Relaxed surfaces of Al6CuGe2 (P-62m)

Miller indices refer to the conventional cell with roughly a = 6.8 Å, c = 3.8 Å. A slab's termination, or an adsorbate's site, needn't be the most stable one. Unless it was free, the lattice is the bulk crystal's, which may come from another functional.

A (10-10) slab (18 Al, 3 Cu and 6 Ge atoms), relaxed in r2SCAN:
27
Lattice="3.83 0 0 0 6.6495 0 0 0 30.0657" pbc="T T F"
Ge 1.915 3.241 7.214
Al 0 5.087 7.261
Al 1.915 0.613 7.682
Al 0 2.462 9.062
Al 1.915 4.91 9.296
Cu 0 6.585 9.3
Al 1.915 0.809 10.573
Ge 1.915 3.288 11.216
Al 0 5.401 11.535
Al 0 2.246 12.856
Ge 1.915 0.188 13.091
Al 1.915 4.329 13.604
Al 1.915 1.882 15.033
Cu 0 3.516 15.033
Al 0 6.044 15.033
Al 1.915 4.329 16.462
Ge 1.915 0.188 16.974
Al 0 2.246 17.209
Al 0 5.401 18.531
Ge 1.915 3.288 18.849
Al 1.915 0.809 19.492
Al 1.915 4.91 20.77
Cu 0 6.585 20.766
Al 0 2.462 21.003
Al 1.915 0.613 22.384
Al 0 5.087 22.805
Ge 1.915 3.241 22.852

A (11-21) slab (30 Al, 5 Cu and 10 Ge atoms), relaxed in r2SCAN with the first 13 atoms held:
45
Lattice="7.6736 0 0 -0.9694 7.6121 0 0 0 25.4691" pbc="T T F"
Ge 3.837 1.452 10.867
Ge 0.956 3.99 10.867
Cu 0 0 12.122
Al 5.046 5.729 12.091
Al 3.014 3.423 12.711
Al 2.361 0.556 12.766
Al 0.253 2.412 12.766
Al 5.468 0.831 13.083
Al 0.133 5.529 13.083
Ge 5.748 3.623 13.378
Ge 2.867 6.16 13.378
Al 0.253 0.288 14.602
Cu 1.912 2.17 14.633
Cu 3.052 3.465 7.135
Al 4.27 1.205 7.637
Al 1.514 1.719 7.619
Al 5.451 4.026 7.558
Al 0.656 4.388 7.637
Al 3.305 5.916 7.558
Al 5.933 6.736 7.759
Ge 6.743 1.809 8.295
Ge 0.943 6.918 8.295
Al 3.114 3.536 9.534
Cu 4.766 5.411 9.659
Al 6.012 0.249 10.229
Al -0.513 5.996 10.229
Al 1.082 1.229 10.259
Al 5.94 3.34 10.45
Al 2.562 6.314 10.45
Al 4.884 5.545 15.202
Al 4.245 2.746 15.264
Al 2.188 4.558 15.264
Ge 5.638 0.614 15.703
Ge -0.104 5.67 15.703
Al 2.815 0.12 15.864
Al -0.237 2.807 15.864
Cu 3.875 4.399 17.177
Al 2.215 2.515 17.302
Al 0.177 0.201 17.677
Al 5.174 2.259 17.819
Al 6.242 4.998 17.808
Al 1.588 5.418 17.819
Al 4.17 6.823 17.808
Ge 2.876 0.318 18.589
Ge -0.047 2.893 18.589

A (11-20) slab (24 Al, 4 Cu and 8 Ge atoms), relaxed in r2SCAN with the first 15 atoms held:
36
Lattice="3.83 0 0 0 11.5172 0 0 0 26.5462" pbc="T T F"
Ge 1.915 1.92 11.205
Cu 0 5.759 11.205
Ge 1.915 9.598 11.205
Al 0 0 11.985
Al 0 3.554 12.478
Al 0 7.963 12.478
Al 1.915 5.759 12.827
Al 1.915 1.404 13.719
Al 1.915 10.113 13.719
Cu 0 0 14.53
Ge 1.915 3.839 14.53
Ge 1.915 7.678 14.53
Al 0 5.759 15.31
Al 0 2.204 15.803
Al 0 9.313 15.803
Al 1.915 1.377 7.215
Al 1.915 10.141 7.215
Ge 1.915 3.913 7.763
Ge 1.915 7.605 7.763
Cu 0 0 7.977
Al 0 5.759 8.514
Al 0 2.336 9.069
Al 0 9.181 9.069
Al 1.915 0 9.598
Al 1.915 4.325 10.315
Al 1.915 7.193 10.315
Al 1.915 0 16.178
Al 1.915 4.285 17.051
Al 1.915 7.233 17.051
Cu 0 5.759 17.686
Al 0 0 18.223
Ge 1.915 1.888 18.173
Ge 1.915 9.63 18.173
Al 0 3.669 19.038
Al 0 7.848 19.038
Al 1.915 5.759 19.481

A (21-31) slab (36 Al, 6 Cu and 12 Ge atoms), relaxed in r2SCAN with the first 21 atoms held:
54
Lattice="7.6736 0 0 0.9421 10.0996 0 0 0 25.4592" pbc="T T F"
Al 2.045 8.321 10.692
Ge 4.779 9.005 10.82
Al 4.926 6.188 10.855
Cu 1.912 2.726 11.135
Al 2.165 5.223 11.159
Ge 7.66 6.547 11.451
Al 0.253 0.895 11.573
Al 4.272 3.425 11.62
Al 7.38 3.77 11.86
Al 3.014 0.948 12.584
Ge 5.748 1.632 12.712
Al 6.837 8.914 12.747
Cu 3.823 5.453 13.028
Al 4.076 7.949 13.051
Ge 1.898 9.274 13.343
Al 2.165 3.621 13.466
Al 6.184 6.151 13.512
Al 1.618 6.497 13.752
Al 4.926 3.674 14.476
Al 7.807 1.541 14.639
Ge 7.66 4.358 14.605
Al 1.346 0.395 7.187
Al 7.044 9.878 7.244
Ge 3.807 1.273 7.497
Cu 6.735 7.431 7.486
Al 1.457 8.057 7.746
Al 4.476 8.586 8.008
Al 5.189 5.744 8.13
Al 7.951 5.479 8.574
Al 3.111 3.419 8.949
Ge 2.842 6.193 8.907
Al 0.42 2.62 9.065
Cu 0.02 0.049 9.301
Ge 5.802 3.741 9.566
Al 2.448 0.732 9.715
Al 6.994 8.32 9.715
Al 5.48 1.084 9.789
Cu 5.703 8.151 14.922
Al 5.136 0.488 14.953
Ge 2.867 1.809 15.104
Al 8.125 8.761 15.349
Al 3.989 6.299 15.413
Al 3.64 9.225 15.841
Al 6.671 6.424 16.508
Al 2.076 4.244 16.572
Ge 1.693 6.885 16.671
Cu 6.81 0.793 16.812
Al 6.949 3.268 16.802
Al 4.49 1.824 17.249
Ge 4.737 4.523 17.187
Al 1.463 1.671 17.29
Al 6.129 9.027 17.382
Al 1.601 9.181 17.814
Ge 3.962 10.017 18.504
